Relaxed surfaces of TbPtP (P-6m2)

Miller indices refer to the conventional cell with roughly a = 4.0 Å, c = 3.8 Å. A slab's termination, or an adsorbate's site, needn't be the most stable one. Unless it was free, the lattice is the bulk crystal's, which may come from another functional.

A (0001) slab (4 P, 4 Pt and 4 Tb atoms), relaxed in RPBE:
12
Lattice="4.1562 0 0 0 7.1988 0 0 0 23.3117" pbc="T T F"
Tb 0 7.07 8.115
P 2.078 1.311 9.302
Pt 0 2.396 9.677
P 0 4.777 9.776
Pt 2.078 6.05 9.835
Tb 2.078 3.593 11.568
Tb 0 7.192 11.743
P 2.078 1.178 13.536
Pt 0 2.451 13.477
Pt 2.078 5.995 13.635
P 0 4.91 14.01
Tb 2.078 3.47 15.196

A (0001) slab with C added as an adsorbate (1 C, 8 P, 8 Pt and 8 Tb atoms), relaxed in RPBE with the first 14 atoms held:
25
Lattice="4.1562 7.1988 0 -4.1562 7.1988 0 0 0 23.3117" pbc="T T F"
Tb 0 7.07 6.865
Tb 0 14.269 6.865
P -2.078 8.51 8.052
P 2.078 8.51 8.052
Pt 0 2.396 8.427
Pt 0 9.595 8.427
P 0 4.777 8.526
P 0 11.976 8.526
Pt -2.078 6.05 8.585
Pt 2.078 6.05 8.585
Tb -2.078 10.791 10.318
Tb 2.078 10.791 10.318
Tb 0 7.192 10.493
Tb 0 14.391 10.493
Pt 0 9.591 12.152
P -2.092 8.39 12.287
P 2.091 8.39 12.287
Pt 0 2.441 12.405
Pt -2.042 5.968 12.374
Pt 2.042 5.968 12.374
P 0 12.087 12.543
P 0 4.941 12.82
Tb -1.921 10.653 14.063
Tb 1.92 10.653 14.063
C 0 3.953 14.28
